Relaxed structures: Rh(001) on NbN(001) (rock salt structure)

The metal film is strained to fit the substrate, and the learned potential PET-MAD placed it. DFT then relaxed the substrate's upper half and the film's two nearest planes, with the rest of the film rigid.

The substrate's slab alone (40 N and 40 Nb atoms), relaxed in r2SCAN+rVV10:
80
Lattice="3.1134 9.3404 0 -9.3404 3.1134 0 0 0 25.9366" pbc="T T F"
N -4.687 1.564 5.5
N -1.573 1.564 5.5
N -7.8 4.677 5.5
N -4.687 4.677 5.5
N -1.573 4.677 5.5
N 1.54 4.677 5.5
N -4.687 7.791 5.5
N -1.573 7.791 5.5
N 1.54 7.791 5.5
N -4.687 10.904 5.5
Nb -0.018 0.006 5.794
Nb -6.245 3.12 5.794
Nb -3.132 3.12 5.794
Nb -0.018 3.119 5.794
Nb -6.245 6.233 5.794
Nb -3.132 6.233 5.794
Nb -0.018 6.233 5.794
Nb -6.245 9.346 5.794
Nb -3.132 9.346 5.794
Nb -0.018 9.346 5.794
N 0 0 7.847
Nb -4.67 1.557 7.847
Nb -1.557 1.557 7.847
N -6.227 3.114 7.847
N -3.113 3.114 7.847
N 0 3.114 7.847
Nb -7.784 4.67 7.847
Nb -4.67 4.67 7.847
Nb -1.557 4.67 7.847
Nb 1.557 4.67 7.847
N -6.227 6.227 7.847
N -3.113 6.227 7.847
N 0 6.227 7.847
Nb -4.67 7.784 7.847
Nb -1.557 7.784 7.847
Nb 1.557 7.784 7.847
N -6.227 9.34 7.847
N -3.113 9.34 7.847
N 0 9.34 7.847
Nb -4.67 10.897 7.847
N -4.515 1.559 10.036
N -1.728 1.559 10.035
N -7.631 4.672 10.04
N -4.839 4.67 10.039
N -1.4 4.67 10.035
N 1.386 4.671 10.036
N -4.515 7.784 10.037
N -1.726 7.787 10.038
N 1.71 7.783 10.038
N -4.84 10.899 10.039
Nb -0.012 0.161 10.137
Nb -6.234 2.955 10.139
Nb -0.01 2.954 10.127
Nb -3.12 3.276 10.128
Nb -3.117 6.068 10.135
Nb -6.235 6.388 10.137
Nb -0.011 6.387 10.132
Nb -6.235 9.182 10.134
Nb -0.007 9.183 10.131
Nb -3.121 9.502 10.131
Nb -1.524 1.54 12.106
Nb -7.809 4.656 12.11
Nb -4.652 4.683 12.11
Nb -1.601 4.685 12.107
Nb -7.755 7.783 12.107
Nb -4.703 7.773 12.108
Nb -1.528 7.782 12.109
Nb 1.523 7.781 12.109
Nb -4.649 10.908 12.109
Nb -1.596 10.906 12.107
N -6.226 3.132 12.413
N -3.115 3.1 12.386
N -0.007 3.126 12.381
N -6.24 6.21 12.409
N -0.002 6.206 12.404
N -3.119 6.251 12.412
N -3.121 9.327 12.39
N -6.226 9.355 12.397
N -0.009 9.359 12.399
N -6.233 12.431 12.413

The substrate's slab alone (40 N and 40 Nb atoms), relaxed in r2SCAN+rVV10:
80
Lattice="3.1134 9.3404 0 -9.3404 3.1134 0 0 0 25.9366" pbc="T T F"
N -4.687 1.564 5.5
N -1.573 1.564 5.5
N -7.8 4.677 5.5
N -4.687 4.677 5.5
N -1.573 4.677 5.5
N 1.54 4.677 5.5
N -4.687 7.791 5.5
N -1.573 7.791 5.5
N 1.54 7.791 5.5
N -4.687 10.904 5.5
Nb -0.018 0.006 5.794
Nb -6.245 3.12 5.794
Nb -3.132 3.12 5.794
Nb -0.018 3.119 5.794
Nb -6.245 6.233 5.794
Nb -3.132 6.233 5.794
Nb -0.018 6.233 5.794
Nb -6.245 9.346 5.794
Nb -3.132 9.346 5.794
Nb -0.018 9.346 5.794
N 0 0 7.847
Nb -4.67 1.557 7.847
Nb -1.557 1.557 7.847
N -6.227 3.114 7.847
N -3.113 3.114 7.847
N 0 3.114 7.847
Nb -7.784 4.67 7.847
Nb -4.67 4.67 7.847
Nb -1.557 4.67 7.847
Nb 1.557 4.67 7.847
N -6.227 6.227 7.847
N -3.113 6.227 7.847
N 0 6.227 7.847
Nb -4.67 7.784 7.847
Nb -1.557 7.784 7.847
Nb 1.557 7.784 7.847
N -6.227 9.34 7.847
N -3.113 9.34 7.847
N 0 9.34 7.847
Nb -4.67 10.897 7.847
N -4.692 1.563 10.049
N -1.579 1.563 10.049
N -7.806 4.676 10.049
N -4.692 4.677 10.049
N -1.579 4.677 10.049
N 1.535 4.677 10.049
N -4.692 7.79 10.049
N -1.579 7.79 10.049
N 1.535 7.79 10.049
N -4.692 10.903 10.049
Nb -6.25 3.118 10.189
Nb -3.136 3.118 10.189
Nb -0.023 3.118 10.189
Nb -6.25 6.231 10.189
Nb -3.136 6.232 10.189
Nb -0.023 6.232 10.189
Nb -6.25 9.345 10.189
Nb -3.136 9.345 10.189
Nb -0.023 9.345 10.189
Nb 3.09 9.345 10.189
Nb -1.561 1.552 12.155
Nb -7.788 4.666 12.155
Nb -4.675 4.666 12.155
Nb -1.561 4.666 12.155
Nb 1.552 4.666 12.155
Nb -4.675 7.779 12.155
Nb -1.561 7.779 12.155
Nb 1.552 7.779 12.155
Nb -4.675 10.893 12.155
Nb -1.561 10.893 12.155
N -6.231 3.111 12.47
N -3.118 3.111 12.47
N -0.005 3.111 12.47
N -6.231 6.224 12.47
N -3.118 6.224 12.47
N -0.004 6.224 12.47
N -6.231 9.338 12.47
N -3.118 9.338 12.47
N -0.005 9.338 12.47
N 3.109 9.338 12.47

The strained film alone (52 Rh atoms), relaxed in r2SCAN+rVV10:
52
Lattice="3.1134 9.3404 0 -9.3404 3.1134 0 0 0 25.9366" pbc="T T F"
Rh -0.093 1.283 14.848
Rh -3.925 1.763 14.848
Rh -1.769 3.439 14.848
Rh -5.601 3.918 14.848
Rh 0.386 5.115 14.848
Rh -3.446 5.594 14.848
Rh -7.278 6.073 14.848
Rh -1.29 7.271 14.848
Rh -5.122 7.75 14.848
Rh 0.865 8.947 14.848
Rh -2.967 9.426 14.848
Rh -6.799 9.905 14.848
Rh -4.643 11.582 14.848
Rh -2.012 1.523 16.626
Rh -5.844 2.002 16.626
Rh 0.143 3.199 16.626
Rh -3.688 3.678 16.626
Rh -7.521 4.157 16.626
Rh -1.533 5.355 16.626
Rh -5.365 5.834 16.626
Rh 0.622 7.031 16.626
Rh -3.21 7.51 16.626
Rh -7.041 7.989 16.626
Rh 2.778 8.708 16.626
Rh -1.054 9.187 16.626
Rh -4.886 9.666 16.626
Rh -0.096 1.283 18.485
Rh -3.928 1.762 18.485
Rh -1.772 3.438 18.485
Rh -5.604 3.918 18.485
Rh 0.383 5.115 18.485
Rh -3.449 5.594 18.485
Rh -7.281 6.073 18.485
Rh -1.293 7.27 18.485
Rh -5.125 7.749 18.485
Rh 0.862 8.947 18.485
Rh -2.97 9.426 18.485
Rh -6.802 9.905 18.485
Rh -4.646 11.581 18.485
Rh -2.012 1.523 20.38
Rh -5.844 2.001 20.38
Rh 0.144 3.199 20.38
Rh -3.688 3.678 20.38
Rh -7.52 4.157 20.38
Rh -1.533 5.354 20.38
Rh -5.365 5.833 20.38
Rh 0.623 7.031 20.38
Rh -3.209 7.51 20.38
Rh -7.041 7.989 20.38
Rh 2.778 8.707 20.38
Rh -1.054 9.186 20.38
Rh -4.886 9.665 20.38
